Relaxed point defects in Al2Te2Se (Cc)

Each is one defect in a periodic cell, named by the atoms that it adds and removes. Nearby atoms may have rearranged, and its site needn't be the most stable one. Unless it was free, the lattice is the bulk crystal's, which may come from another functional.

Al in place of one Te atom (Al21Se10Te19, charge -1), relaxed in r2SCAN+rVV10:
50
Lattice="-8.2739 0 -6.841 6.1911 -10.6304 0.0212 -10.2993 -3.5435 6.7774" pbc="T T T"
Al -2.084 -10.207 -4.267
Te -8.262 -6.269 -4.299
Se -6.433 -10.017 -4.168
Te -4.012 -6.606 -4.222
Se -6.13 -2.938 -4.247
Te -10.2 -2.777 -4.249
Al -6.279 -7.823 -3.468
Al -4.251 -4.03 -3.463
Al -4.354 -10.774 -3.391
Al -6.193 -0.713 -3.403
Se -2.002 -0.611 -1.073
Se -2.027 -7.819 -1.007
Te -12.3 -11.165 -0.878
Se -8.285 -11.219 -0.859
Te -10.29 -7.805 -0.879
Se -14.519 -7.652 -0.878
Te -16.501 -4.227 -0.885
Se -8.248 -4.128 -0.912
Te -4.172 -11.399 -0.773
Te 2.099 -7.839 -0.809
Te -6.117 -7.633 -0.809
Te -4.04 -4.317 -0.82
Te -12.273 -4.124 -0.839
Te 0.067 -4.148 -0.807
Te 0.183 -11.24 -0.7
Al -2.059 -9.959 -0.058
Al -14.457 -9.848 -0.095
Al -12.552 -6.662 -0.121
Al -0.179 -6.696 -0.101
Al -6.295 -3.144 -0.086
Al -14.457 -2.772 -0.061
Al -2.078 -2.689 -0.05
Al -12.587 -13.681 -0.014
Al -6.366 -10.178 -0.036
Al -8.275 -6.287 -0.045
Se -10.242 -2.917 2.428
Se -10.297 -10.099 2.478
Te -12.308 -6.409 2.523
Se -4.081 -6.433 2.488
Te -8.029 -13.624 2.597
Te -1.956 -10.038 2.599
Te -6.147 -9.844 2.598
Te -8.143 -6.514 2.594
Te -6.115 -2.839 2.559
Al -4.128 -11.391 3.335
Al -8.359 -11.104 3.315
Al -10.301 -7.918 3.329
Al -2.19 -7.5 3.321
Al -4.031 -4.262 3.348
Al -8.368 -3.959 3.349

Al in place of one Te atom (Al21Se10Te19, charge -3), loosely relaxed in r2SCAN+rVV10:
50
Lattice="-8.2739 0 -6.841 6.1911 -10.6304 0.0212 -10.2993 -3.5435 6.7774" pbc="T T T"
Se -6.212 -10.016 -4.28
Te -1.99 -9.938 -4.261
Te -10.254 -2.961 -4.26
Te -4.001 -6.493 -4.198
Te -8.231 -6.339 -4.244
Se -6.249 -2.853 -4.239
Al -5.637 -0.519 -3.825
Al -4.246 -11.022 -3.504
Al -6.189 -7.838 -3.464
Al -4.34 -3.92 -3.543
Se -8.241 -11.362 -0.851
Te -4.122 -11.308 -0.852
Te -12.357 -11.193 -0.865
Te 0.047 -11.172 -0.881
Se -14.477 -7.657 -0.879
Te -16.493 -4.167 -0.887
Te -4.14 -4.228 -0.878
Te -12.427 -4.087 -0.877
Se -8.317 -4.129 -0.91
Se -2.145 -0.551 -0.867
Te -10.305 -7.835 -0.843
Te 2.063 -7.78 -0.837
Te -6.142 -7.661 -0.81
Se -2.108 -7.659 -0.801
Te 0.062 -4.104 -0.82
Al -14.521 -9.849 -0.08
Al -0.136 -6.651 -0.064
Al -12.537 -6.576 -0.146
Al -8.293 -6.289 -0.051
Al -6.396 -3.023 -0.142
Al -2.103 -2.744 -0.061
Al -6.408 -10.224 -0.033
Al -2.038 -9.872 -0.042
Al -8.342 -13.295 0.655
Se -10.328 -2.888 2.445
Se -10.254 -10.129 2.488
Se -4.083 -6.522 2.469
Te -12.318 -6.365 2.525
Te -6.145 -2.856 2.509
Te -1.932 -10.089 2.632
Te -6.235 -9.868 2.577
Te -8.185 -6.478 2.589
Al -13.512 -3.319 2.875
Al -8.415 -11.628 3.069
Al -4.205 -11.328 3.324
Al -10.316 -7.978 3.3
Al -2.189 -7.547 3.351
Al -4.129 -4.366 3.374
Al -8.427 -3.922 3.361
Al -4.278 -13.747 6.753

Al in place of one Te atom (Al21Se10Te19, charge +2, atomic moments summing to 0.4 μB), relaxed in r2SCAN+rVV10:
50
Lattice="-8.2739 0 -6.841 6.1911 -10.6304 0.0212 -10.2993 -3.5435 6.7774" pbc="T T T"
Se -6.08 -9.987 -4.342
Te -8.252 -6.314 -4.32
Te -10.086 -2.75 -4.256
Te -4.095 -6.437 -4.226
Se -6.305 -2.737 -4.218
Al -4.03 -10.725 -3.497
Al -6.249 -7.838 -3.48
Al -4.383 -3.849 -3.463
Al -6.149 -0.557 -3.317
Al -1.661 -8.957 -3.243
Se -2.078 -7.883 -0.991
Te -4.12 -11.404 -0.87
Se -8.344 -11.21 -0.874
Te -10.349 -7.839 -0.885
Te -4.102 -4.316 -0.851
Te 0.03 -4.198 -0.878
Te -12.294 -11.245 -0.803
Te 2.101 -7.888 -0.832
Te -6.136 -7.662 -0.839
Te -16.528 -4.392 -0.802
Te -12.299 -4.116 -0.832
Se -8.363 -4.129 -0.781
Se -2.259 -0.561 -0.812
Te 0.161 -11.259 -0.643
Al -12.6 -6.666 -0.159
Al -6.373 -10.21 -0.128
Al -14.477 -9.86 -0.109
Al -0.125 -6.709 -0.105
Al -8.318 -6.347 -0.07
Al -14.493 -2.781 -0.123
Al -2.091 -2.759 -0.053
Al -6.353 -3.2 -0.049
Al -2.074 -10.05 0.052
Se -4.042 -6.347 2.421
Te -7.991 -13.696 2.547
Te -6.131 -9.889 2.524
Te -12.354 -6.413 2.496
Se -10.44 -10.431 2.556
Te -8.23 -6.76 2.555
Te -6.134 -2.845 2.592
Te -1.865 -10.034 2.663
Se -10.283 -3.038 2.886
Al -8.291 -11.208 3.302
Al -10.493 -8.08 3.291
Al -2.222 -7.462 3.335
Al -4.061 -11.284 3.397
Al -8.205 -4.225 3.394
Al -3.969 -4.194 3.351
Al -4.335 -13.806 5.386
Se -6.255 -7.698 5.876

Al in place of one Te atom (Al21Se10Te19, charge +4, atomic moments summing to 0.4 μB), loosely relaxed in r2SCAN+rVV10:
50
Lattice="-8.2739 0 -6.841 6.1911 -10.6304 0.0212 -10.2993 -3.5435 6.7774" pbc="T T T"
Al -2.333 -10.068 -6.697
Se -6.258 -9.933 -4.351
Se -6.042 -3.026 -4.266
Te -8.19 -6.236 -4.168
Te -10.189 -2.811 -4.203
Te -1.881 -10.007 -4.139
Te -3.869 -6.603 -4.114
Al -4.301 -10.825 -3.479
Al -6.188 -7.8 -3.422
Al -4.097 -4.091 -3.365
Al -7.68 -1.804 -2.781
Al -14.169 -2.561 -1.154
Te 0.134 -11.145 -0.951
Se -1.992 -0.49 -0.994
Se -14.379 -7.649 -0.876
Te -16.426 -4.04 -0.858
Te -4.082 -11.253 -0.843
Te -12.183 -11.117 -0.755
Te 2.156 -7.825 -0.805
Te -10.226 -7.717 -0.802
Se -2.028 -7.622 -0.782
Te -5.995 -7.542 -0.796
Te 0.067 -4.07 -0.786
Te -12.035 -4.014 -0.794
Se -8.113 -3.893 -0.766
Te -3.996 -4.255 -0.703
Se -8.39 -11.042 -0.483
Al -6.296 -10.072 -0.059
Al -8.156 -6.194 -0.109
Al -1.988 -9.819 0.04
Al -12.404 -6.507 0.014
Al -6.142 -2.898 0.046
Al -2.099 -2.56 0.029
Al -14.39 -9.933 0.059
Al -0.095 -6.698 0.083
Al -16.266 -6.517 0.145
Se -10.317 -2.901 2.512
Se -10.29 -9.932 2.617
Te -5.959 -9.791 2.594
Te -8.014 -6.466 2.573
Se -4.067 -6.537 2.568
Te -12.343 -6.167 2.641
Te -1.813 -10.091 2.68
Te -6.035 -2.816 2.805
Al -10.254 -7.681 3.234
Al -8.411 -3.975 3.253
Al -4.012 -11.384 3.427
Al -2.12 -7.549 3.363
Al -3.937 -4.401 3.411
Al -8.253 -10.401 3.557

Al in place of one Te atom (Al21Se10Te19, charge -2, atomic moments summing to 0.3 μB), relaxed in r2SCAN+rVV10:
50
Lattice="-8.2739 0 -6.841 6.1911 -10.6304 0.0212 -10.2993 -3.5435 6.7774" pbc="T T T"
Al -2.308 -10.185 -6.615
Te -8.217 -6.302 -4.271
Se -6.187 -2.893 -4.286
Se -6.375 -10.066 -4.184
Al -2.034 -9.748 -4.159
Te -3.986 -6.592 -4.211
Te -10.222 -2.837 -4.239
Al -4.211 -10.78 -3.517
Al -6.224 -7.878 -3.485
Al -4.317 -4.004 -3.503
Al -6.35 -0.64 -3.493
Se -1.97 -0.631 -1.034
Te -12.304 -11.217 -0.906
Se -8.277 -11.237 -0.865
Te -10.282 -7.831 -0.868
Se -14.509 -7.684 -0.861
Se -2.061 -7.748 -0.887
Te -16.517 -4.212 -0.873
Se -8.25 -4.142 -0.914
Te -4.149 -11.391 -0.825
Te 0.146 -11.228 -0.754
Te 2.103 -7.849 -0.814
Te -6.112 -7.655 -0.819
Te -4.07 -4.295 -0.845
Te -12.284 -4.138 -0.848
Te 0.069 -4.145 -0.799
Al -6.341 -10.208 -0.069
Al -14.417 -9.89 -0.097
Al -2.066 -9.946 -0.069
Al -12.545 -6.675 -0.119
Al -0.151 -6.685 -0.07
Al -6.312 -3.117 -0.096
Al -8.267 -6.301 -0.048
Al -14.464 -2.785 -0.048
Al -2.09 -2.712 -0.031
Se -10.238 -2.913 2.4
Se -10.299 -10.093 2.491
Se -4.091 -6.49 2.522
Te -12.325 -6.419 2.524
Te -8.043 -13.649 2.599
Te -1.946 -10.059 2.593
Te -6.161 -9.864 2.571
Te -8.149 -6.503 2.596
Te -6.121 -2.859 2.553
Al -4.138 -11.392 3.327
Al -8.365 -11.133 3.302
Al -10.303 -7.914 3.338
Al -2.166 -7.526 3.322
Al -4.041 -4.297 3.332
Al -8.386 -3.945 3.365
